Relaxed structures from a DFT study of Al on In's site at the intrinsic stacking fault on (111) in InSb (F-43m)

They can include metastable forms, forms that only their symmetry keeps from distorting, and reference structures, such as a clean host or a free molecule. Many lattices were held, and may come from another functional. Learned potentials proposed many of the starting structures, and made any amorphous part.

The perfect crystal (InSb), relaxed in r2SCAN with the lattice free:
{"group": "F-43m", "cell": {"a": 6.566}, "sites": [["In", "4a", 0, 0, 0], ["Sb", "4c", 0.25, 0.25, 0.25]]}

A periodic cell with the fault and no guest (5 In and 5 Sb atoms), relaxed in r2SCAN:
10
Lattice="4.6427 0 0 2.3213 4.0207 0 0 0 18.9736" pbc="T T T"
Sb 0 0 2.833
In 4.643 2.68 3.778
Sb 4.643 2.68 6.622
In 2.321 1.34 7.571
Sb 2.321 1.34 10.425
In 4.643 2.68 11.377
Sb 4.643 2.68 14.231
In 2.321 1.34 15.178
Sb 2.321 1.34 18.021
In 0 0 18.966

A periodic cell with the fault and a point defect at one site (1 Al, 59 In and 60 Sb atoms), relaxed in r2SCAN:
120
Lattice="13.928 -8.0413 0 0 16.0826 0 0 0 18.9736" pbc="T T T"
In 6.963 -4.02 -0.001
In 11.606 4.021 -0.002
In 0 8.041 -0.001
In 2.322 12.063 -0.002
Sb 6.964 -4.016 2.841
Sb 11.609 -4.023 2.841
Sb 0.004 0.003 2.823
Sb 4.642 -0.001 2.826
Sb 9.281 0.003 2.822
Sb 2.32 4.021 2.826
Sb 6.964 4.021 2.826
Sb 11.603 4.018 2.841
Sb 0.003 8.04 2.841
Sb 4.642 8.037 2.823
Sb 9.281 8.04 2.841
Sb 2.32 12.066 2.841
In 9.285 -5.361 3.784
In 2.322 -1.332 3.786
In 6.963 -1.332 3.786
In 11.602 -1.338 3.774
In 0.006 2.678 3.786
In 4.642 2.681 3.76
In 9.278 2.677 3.785
In 2.327 6.697 3.786
In 6.957 6.697 3.786
In 11.61 6.704 3.774
In 0 10.722 3.784
In 4.642 10.718 3.775
Sb 9.284 -5.361 6.629
Sb 2.321 -1.327 6.633
Sb 6.962 -1.328 6.633
Sb 11.603 -1.339 6.619
Sb 0.01 2.675 6.633
Sb 4.642 2.68 6.6
Sb 9.273 2.676 6.633
Sb 2.33 6.694 6.634
Sb 6.952 6.693 6.633
Sb 11.609 6.703 6.619
Sb -0.001 10.721 6.629
Sb 4.642 10.719 6.62
In 11.61 -6.7 7.574
In 4.641 -2.681 7.568
In 9.282 -2.677 7.574
In 13.926 -2.68 7.568
In 11.601 1.341 7.574
In 2.341 1.353 7.603
In 6.943 1.352 7.603
In 4.641 5.337 7.603
In 9.286 5.362 7.568
In 2.323 9.378 7.575
In 6.961 9.376 7.575
In 0.002 13.405 7.574
Sb 11.629 -6.692 10.43
Sb 9.265 -2.666 10.429
Sb 13.921 -2.677 10.423
Sb 11.582 1.348 10.429
Sb 9.29 5.364 10.423
Sb 2.323 9.357 10.43
Sb 6.958 9.356 10.43
Sb 0.019 13.419 10.43
Sb 4.642 13.395 10.423
Sb 2.431 1.405 10.469
Sb 6.853 1.403 10.468
Sb 4.641 5.233 10.469
In 2.345 -1.309 11.376
In 6.939 -1.31 11.376
In 11.597 -1.337 11.377
In 0.038 2.685 11.376
Al 4.642 2.679 11.37
In 9.245 2.684 11.375
In 13.925 2.682 11.373
In 2.335 6.665 11.376
In 6.947 6.664 11.376
In 11.612 6.705 11.377
In 4.64 10.712 11.378
In 9.283 10.72 11.373
Sb 4.642 2.681 14.092
Sb 9.284 -5.361 14.229
Sb 2.321 -1.338 14.231
Sb 6.963 -1.34 14.23
Sb 11.606 -1.339 14.232
Sb 0.001 2.681 14.231
Sb 9.283 2.681 14.23
Sb 2.321 6.701 14.231
Sb 6.963 6.699 14.231
Sb 11.607 6.702 14.232
Sb 0 10.722 14.229
Sb 4.643 10.722 14.233
In 2.343 1.354 15.145
In 6.943 1.353 15.143
In 4.641 5.337 15.144
In 11.606 -6.7 15.178
In 4.642 -2.679 15.177
In 9.286 -2.68 15.178
In 11.606 1.342 15.178
In 0 5.361 15.177
In 9.286 5.362 15.177
In 2.322 9.383 15.178
In 6.964 9.381 15.179
In 0 13.402 15.178
Sb 11.606 -6.7 18.023
Sb 9.284 -2.681 18.023
Sb 13.926 -2.679 18.021
Sb 2.332 1.347 17.995
Sb 6.952 1.347 17.993
Sb 11.607 1.341 18.022
Sb 4.642 5.348 17.994
Sb 9.286 5.362 18.021
Sb 2.32 9.382 18.023
Sb 6.964 9.382 18.023
Sb 0 13.402 18.023
Sb 4.642 13.401 18.021
In 11.607 -4.02 18.972
In 0.01 0.007 18.951
In 4.643 0.001 18.958
In 9.275 0.006 18.95
In 2.322 4.021 18.959
In 6.963 4.021 18.958
In 4.642 8.03 18.951
In 9.285 8.041 18.972

A periodic cell with the fault and a point defect at one site (1 Al, 59 In and 60 Sb atoms), relaxed in r2SCAN:
120
Lattice="13.928 -8.0413 0 0 16.0826 0 0 0 18.9736" pbc="T T T"
In 11.616 -4.026 0.01
In 6.954 4.015 0.008
In 2.321 12.073 0.01
Sb 6.967 -4.022 2.833
Sb -0.001 -0.001 2.835
Sb 4.641 0 2.835
Sb 9.288 -0.002 2.832
Sb 2.32 4.021 2.833
Sb 11.603 4.019 2.832
Sb -0.001 8.045 2.832
Sb 4.642 8.045 2.832
Sb 9.282 8.04 2.832
Sb 11.624 -4.03 2.856
Sb 6.946 4.011 2.854
Sb 2.321 12.083 2.856
In 9.289 -5.363 3.781
In 2.321 -1.316 3.813
In 6.965 -1.34 3.774
In 11.61 -1.342 3.78
In 0.021 2.668 3.811
In 4.622 2.67 3.81
In 9.281 2.679 3.78
In 2.321 6.703 3.774
In 6.96 6.699 3.78
In 11.604 6.701 3.774
In 0 10.727 3.78
In 4.642 10.726 3.78
Sb 9.307 -5.371 6.625
Sb 11.626 -1.354 6.625
Sb 6.968 -1.342 6.617
Sb 9.262 2.67 6.624
Sb 2.32 6.707 6.617
Sb 6.944 6.687 6.624
Sb 11.601 6.698 6.617
Sb 0.002 10.745 6.625
Sb 4.641 10.747 6.625
Sb 2.321 -1.212 6.668
Sb 0.109 2.617 6.666
Sb 4.531 2.617 6.664
In 11.645 -6.706 7.57
In 9.292 -2.684 7.567
In 4.628 -2.644 7.57
Al 2.321 1.342 7.57
In 6.924 1.337 7.568
In 11.605 1.341 7.569
In 0.023 5.33 7.57
In 4.619 5.33 7.568
In 9.278 5.357 7.567
In 2.322 9.39 7.567
In 6.964 9.381 7.568
In 0.015 13.437 7.569
Sb 2.321 1.34 10.292
Sb 11.607 -6.703 10.424
Sb 4.642 -2.679 10.425
Sb 9.283 -2.68 10.423
Sb 6.962 1.34 10.423
Sb 11.607 1.34 10.425
Sb 0 5.36 10.424
Sb 4.641 5.361 10.422
Sb 9.284 5.36 10.422
Sb 2.32 9.381 10.422
Sb 6.963 9.382 10.425
Sb 0 13.404 10.424
In 2.32 -1.317 11.346
In 0.018 2.669 11.345
In 4.622 2.67 11.344
In 9.285 -5.36 11.376
In 6.963 -1.339 11.378
In 11.604 -1.342 11.376
In 9.284 2.68 11.375
In 2.32 6.701 11.377
In 6.963 6.7 11.375
In 11.604 6.699 11.378
In 0 10.722 11.376
In 4.639 10.721 11.376
Sb 9.287 -5.361 14.231
Sb 2.321 -1.328 14.208
Sb 6.968 -1.343 14.234
Sb 11.609 -1.341 14.231
Sb 0.01 2.674 14.207
Sb 4.633 2.675 14.206
Sb 9.283 2.68 14.23
Sb 2.321 6.707 14.234
Sb 6.962 6.7 14.23
Sb 11.603 6.699 14.234
Sb 0 10.724 14.231
Sb 4.643 10.725 14.231
In 11.614 -6.699 15.17
In 4.637 -2.674 15.17
In 9.291 -2.682 15.184
In 2.322 1.341 15.18
In 6.956 1.342 15.169
In 11.606 1.341 15.176
In 0.003 5.353 15.17
In 4.64 5.354 15.169
In 9.281 5.359 15.184
In 2.322 9.388 15.184
In 6.964 9.381 15.176
In 0.006 13.408 15.17
Sb 11.609 -6.7 18.017
Sb 4.64 -2.679 18.018
Sb 9.292 -2.685 18.03
Sb 2.321 1.34 18.022
Sb 6.96 1.341 18.016
Sb 11.606 1.34 18.019
Sb 0 5.358 18.017
Sb 4.641 5.359 18.016
Sb 9.277 5.356 18.029
Sb 2.321 9.391 18.029
Sb 6.963 9.382 18.019
Sb 0.001 13.404 18.017
In 6.963 -4.02 18.965
In 0 0 18.967
In 4.642 0 18.967
In 9.284 0 18.964
In 2.321 4.021 18.965
In 11.606 4.022 18.964
In 0 8.041 18.964
In 4.642 8.041 18.963
In 9.286 8.041 18.963

A periodic cell with the fault and a point defect at one site (1 Al, 59 In and 60 Sb atoms), relaxed in r2SCAN:
120
Lattice="13.928 -8.0413 0 0 16.0826 0 0 0 18.9736" pbc="T T T"
Sb 6.961 -4.02 2.835
Sb 11.603 -4.02 2.833
Sb 0.009 0.006 2.803
Sb 4.629 0.006 2.803
Sb 9.282 0.001 2.835
Sb 13.926 -0.002 2.835
Sb 2.319 4.007 2.803
Sb 6.964 4.022 2.833
Sb 11.607 4.021 2.835
Sb 4.641 8.04 2.835
Sb 9.285 8.042 2.835
Sb 2.32 12.06 2.833
In 9.284 -5.36 3.782
In 2.32 -1.339 3.767
In 6.95 -1.333 3.767
In 11.605 -1.341 3.782
In -0.001 2.68 3.767
In 4.64 2.68 3.767
In 9.284 2.681 3.782
In 2.32 6.687 3.767
In 6.963 6.701 3.782
In 11.617 6.708 3.767
In -0.001 10.721 3.782
In 4.641 10.721 3.782
Sb 9.285 -5.362 6.627
Sb 13.926 -5.361 6.611
Sb 2.319 -1.34 6.612
Sb 6.955 -1.337 6.616
Sb 11.607 -1.341 6.627
Sb 4.641 2.681 6.611
Sb 9.281 2.679 6.627
Sb 13.926 2.682 6.627
Sb 2.319 6.693 6.616
Sb 6.96 6.699 6.627
Sb 11.612 6.705 6.617
Sb 4.641 10.725 6.627
In 11.611 -6.699 7.58
In 4.636 -2.675 7.58
In 9.279 -2.677 7.568
In 2.32 1.341 7.553
In 6.956 1.342 7.579
In 11.605 1.341 7.576
In 0 5.354 7.58
In 4.639 5.355 7.579
In 9.289 5.364 7.567
In 2.321 9.376 7.568
In 6.963 9.381 7.577
In 0.003 13.406 7.58
Sb 11.617 -6.696 10.438
Sb 4.63 -2.673 10.439
Sb 9.28 -2.679 10.424
Sb 2.32 1.341 10.405
Sb 6.951 1.347 10.438
Sb 11.606 1.34 10.432
Sb -0.001 5.348 10.439
Sb 4.641 5.348 10.438
Sb 9.286 5.362 10.424
Sb 2.319 9.378 10.424
Sb 6.962 9.382 10.432
Sb 0.009 13.41 10.439
In 9.287 -5.36 11.38
In 2.32 -1.316 11.409
In 6.959 -1.338 11.379
In 11.604 -1.344 11.379
In 0.019 2.669 11.409
In 4.62 2.669 11.409
In 9.281 2.681 11.379
In 2.32 6.698 11.379
In 6.961 6.698 11.38
In 11.605 6.702 11.379
In 0.001 10.725 11.38
In 4.637 10.723 11.38
Sb 9.305 -5.367 14.235
Sb 11.623 -1.354 14.235
Sb 6.966 -1.341 14.234
Sb 9.263 2.674 14.235
Sb 2.321 6.705 14.234
Sb 6.946 6.687 14.235
Sb 11.603 6.7 14.234
Sb 0.004 10.745 14.236
Sb 4.638 10.745 14.235
Sb 2.32 -1.213 14.276
Sb 0.107 2.619 14.275
Sb 4.534 2.619 14.275
In 11.643 -6.701 15.177
In 9.291 -2.682 15.178
In 4.624 -2.647 15.177
Al 2.321 1.342 15.172
In 6.926 1.34 15.177
In 11.606 1.342 15.174
In 0.019 5.33 15.177
In 4.623 5.33 15.177
In 9.28 5.359 15.178
In 2.322 9.389 15.179
In 6.964 9.381 15.174
In 0.018 13.436 15.177
Sb 2.32 1.34 17.88
Sb 11.606 -6.7 18.02
Sb 4.64 -2.68 18.02
Sb 9.284 -2.68 18.022
Sb 13.926 -2.682 18.02
Sb 6.962 1.341 18.02
Sb 11.606 1.34 18.019
Sb 4.641 5.36 18.02
Sb 9.284 5.361 18.022
Sb 2.32 9.382 18.022
Sb 6.963 9.382 18.019
Sb 0 13.403 18.02
In 0.02 0.013 18.929
In 4.621 0.013 18.929
In 2.32 3.997 18.93
In 6.962 -4.02 18.967
In 11.605 -4.02 18.966
In 9.284 0.001 18.967
In 6.963 4.021 18.966
In 11.606 4.021 18.967
In -0.001 8.041 18.967
In 4.642 8.041 18.967
In 9.284 8.042 18.967
In 2.32 12.062 18.966

A periodic cell with the fault and a point defect at one site (1 Al, 59 In and 60 Sb atoms), relaxed in r2SCAN:
120
Lattice="13.928 -8.0413 0 0 16.0826 0 0 0 18.9736" pbc="T T T"
In 4.642 0.023 0.027
In 2.342 4.009 0.027
In 6.944 4.01 0.026
Sb 6.962 -3.997 2.836
Sb 11.629 -4.029 2.836
Sb 9.288 -0.001 2.832
Sb 11.585 4.011 2.835
Sb 0.019 8.028 2.836
Sb 4.643 8.045 2.832
Sb 9.268 8.029 2.835
Sb 13.925 8.039 2.832
Sb 2.324 12.084 2.836
Sb 4.642 0.127 2.88
Sb 2.43 3.959 2.88
Sb 6.854 3.959 2.878
In 9.286 -5.36 3.775
In 2.339 -1.307 3.776
In 6.947 -1.306 3.776
In 11.613 -1.343 3.774
In 0.039 2.678 3.776
Al 4.643 2.681 3.777
In 9.247 2.679 3.775
In 2.343 6.67 3.777
In 6.945 6.67 3.775
In 11.6 6.697 3.773
In 0 10.722 3.775
In 4.643 10.729 3.773
Sb 4.641 2.68 6.486
Sb 9.285 -5.36 6.621
Sb 2.32 -1.34 6.619
Sb 6.963 -1.339 6.619
Sb 11.607 -1.34 6.618
Sb -0.001 2.68 6.619
Sb 9.284 2.68 6.618
Sb 2.321 6.701 6.62
Sb 6.963 6.701 6.618
Sb 11.606 6.7 6.617
Sb 0 10.72 6.621
Sb 4.643 10.723 6.617
In 2.34 1.352 7.537
In 6.944 1.352 7.537
In 4.642 5.338 7.537
In 4.642 -2.679 7.568
In 9.287 -2.678 7.571
In 11.605 1.339 7.571
In 0.001 5.36 7.569
In 9.285 5.361 7.567
In 13.926 5.361 7.57
In 2.324 9.383 7.57
In 6.963 9.382 7.57
In 11.606 9.38 7.57
Sb 11.608 -6.703 10.426
Sb 4.642 -2.681 10.423
Sb 9.284 -2.678 10.427
Sb 2.33 1.345 10.4
Sb 6.952 1.347 10.399
Sb 11.605 1.339 10.427
Sb 4.642 5.348 10.399
Sb -0.001 5.362 10.423
Sb 9.285 5.361 10.422
Sb 2.323 9.38 10.426
Sb 6.962 9.381 10.426
Sb -0.001 13.404 10.426
In 9.285 -5.361 11.376
In 2.323 -1.334 11.368
In 6.96 -1.332 11.368
In 11.607 -1.342 11.384
In 0.006 2.679 11.368
In 4.64 2.68 11.379
In 9.276 2.677 11.367
In 2.326 6.694 11.368
In 6.957 6.696 11.367
In 11.603 6.699 11.383
In -0.001 10.722 11.376
In 4.641 10.723 11.383
Sb 9.285 -5.36 14.231
Sb 2.32 -1.337 14.227
Sb 6.966 -1.337 14.227
Sb 11.617 -1.345 14.241
Sb 0.002 2.678 14.227
Sb 4.643 2.681 14.232
Sb 9.283 2.678 14.226
Sb 2.325 6.702 14.227
Sb 6.961 6.701 14.226
Sb 11.598 6.696 14.24
Sb 0 10.721 14.231
Sb 4.644 10.733 14.24
In 11.607 -6.702 15.177
In 4.643 -2.665 15.19
In 9.288 -2.678 15.178
In 2.323 1.341 15.18
In 6.964 1.34 15.18
In 11.606 1.34 15.178
In 0.013 5.354 15.191
In 4.643 5.361 15.179
In 9.274 5.354 15.189
In 2.324 9.384 15.177
In 6.964 9.382 15.177
In -0.001 13.403 15.177
Sb 4.643 -2.66 18.041
Sb 9.288 -2.681 18.022
Sb 2.321 1.34 18.024
Sb 6.962 1.34 18.023
Sb 11.609 1.338 18.022
Sb 0.018 5.351 18.042
Sb 4.642 5.361 18.023
Sb 9.267 5.35 18.039
Sb 13.925 5.359 18.022
Sb 2.322 9.385 18.022
Sb 6.964 9.385 18.021
Sb 11.604 9.38 18.022
In 6.964 -4.016 18.968
In 11.611 -4.022 18.968
In -0.001 0 18.966
In 9.286 0.001 18.965
In 11.603 4.02 18.968
In 0.004 8.039 18.968
In 4.643 8.043 18.965
In 9.282 8.038 18.967
In 2.323 12.067 18.968

A periodic cell with the fault and a point defect at one site (1 Al, 59 In and 60 Sb atoms), relaxed in r2SCAN:
120
Lattice="13.928 -8.0413 0 0 16.0826 0 0 0 18.9736" pbc="T T T"
Sb 13.926 -8.041 2.694
Sb 6.963 -4.021 2.832
Sb 11.605 -4.021 2.831
Sb 4.641 0 2.831
Sb 9.284 0 2.83
Sb 2.32 4.021 2.831
Sb 6.963 4.02 2.832
Sb 11.605 4.021 2.83
Sb -0.001 8.041 2.831
Sb 4.642 8.042 2.83
Sb 9.285 8.041 2.831
Sb 2.32 12.062 2.831
In 2.3 -1.329 3.741
In -0.001 2.657 3.742
In 11.626 6.713 3.742
In 9.285 -5.361 3.776
In 6.963 -1.34 3.777
In 11.606 -1.34 3.777
In 4.641 2.681 3.776
In 9.284 2.68 3.777
In 2.321 6.702 3.777
In 6.963 6.701 3.777
In -0.001 10.723 3.776
In 4.642 10.722 3.777
Sb 9.284 -5.361 6.62
Sb 13.926 -5.374 6.593
Sb 2.308 -1.334 6.593
Sb 6.963 -1.34 6.622
Sb 11.604 -1.341 6.622
Sb 4.641 2.68 6.62
Sb 9.284 2.679 6.622
Sb 2.321 6.701 6.622
Sb 6.962 6.702 6.622
Sb 11.616 6.707 6.593
Sb -0.001 10.721 6.619
Sb 4.641 10.721 6.622
In 11.607 -6.702 7.564
In 4.631 -2.674 7.556
In 9.284 -2.682 7.576
In 2.318 1.339 7.564
In 6.961 1.341 7.576
In 11.608 1.341 7.575
In -0.001 5.349 7.556
In 4.642 5.359 7.576
In 9.294 5.366 7.556
In 13.926 5.363 7.564
In 2.319 9.383 7.575
In 6.965 9.383 7.576
Sb 11.608 -6.703 10.42
Sb 4.637 -2.678 10.416
Sb 9.284 -2.686 10.432
Sb 2.316 1.338 10.42
Sb 6.958 1.342 10.432
Sb 11.609 1.343 10.432
Sb -0.001 5.357 10.416
Sb 4.641 5.356 10.432
Sb 9.287 5.363 10.415
Sb 13.926 5.364 10.42
Sb 2.316 9.384 10.432
Sb 6.967 9.384 10.432
In 9.293 -5.367 11.393
In 13.926 -5.362 11.377
In 6.96 -1.342 11.376
In 11.606 -1.342 11.376
In 4.63 2.674 11.392
In 9.283 2.682 11.376
In 13.926 2.691 11.392
In 2.317 6.7 11.376
In 6.964 6.7 11.376
In 11.605 6.701 11.377
In 4.64 10.724 11.376
In 2.318 14.742 11.377
Sb 2.32 -1.339 14.232
Sb 6.965 -1.344 14.232
Sb 11.608 -1.336 14.232
Sb -0.001 2.681 14.233
Sb 9.28 2.681 14.232
Sb 2.318 6.705 14.232
Sb 6.961 6.697 14.232
Sb 11.606 6.701 14.232
Sb 4.647 10.722 14.232
Sb 9.304 -5.371 14.254
Sb 4.624 2.67 14.254
Sb -0.001 10.743 14.253
In 11.628 -6.713 15.212
In 4.642 -2.68 15.178
In 9.29 -2.682 15.18
In 2.3 1.329 15.212
In 6.959 1.337 15.179
In 11.606 1.347 15.18
In -0.001 5.361 15.178
In 4.637 5.359 15.18
In 9.285 5.362 15.179
In 2.322 9.388 15.18
In 6.969 9.379 15.18
In 0 13.426 15.212
Sb 4.645 -2.683 18.021
Sb 9.302 -2.693 18.024
Sb 6.941 1.331 18.024
Sb 11.608 1.362 18.024
Sb 4.623 5.347 18.024
Sb -0.001 5.365 18.021
Sb 9.281 5.359 18.021
Sb 2.318 9.403 18.024
Sb 6.985 9.372 18.024
Sb 11.716 -6.764 18.068
Sb 2.213 1.279 18.067
Sb 0 13.527 18.067
In 11.626 -4.052 18.965
In 6.97 -4.024 18.964
Al 0.001 0 18.962
In 4.604 -0.002 18.965
In 9.284 0.001 18.962
In 2.301 3.99 18.965
In 6.957 4.017 18.964
In 11.624 4.054 18.964
In -0.001 8.049 18.963
In 4.642 8.042 18.962
In 9.323 8.04 18.964
In 2.304 12.095 18.965
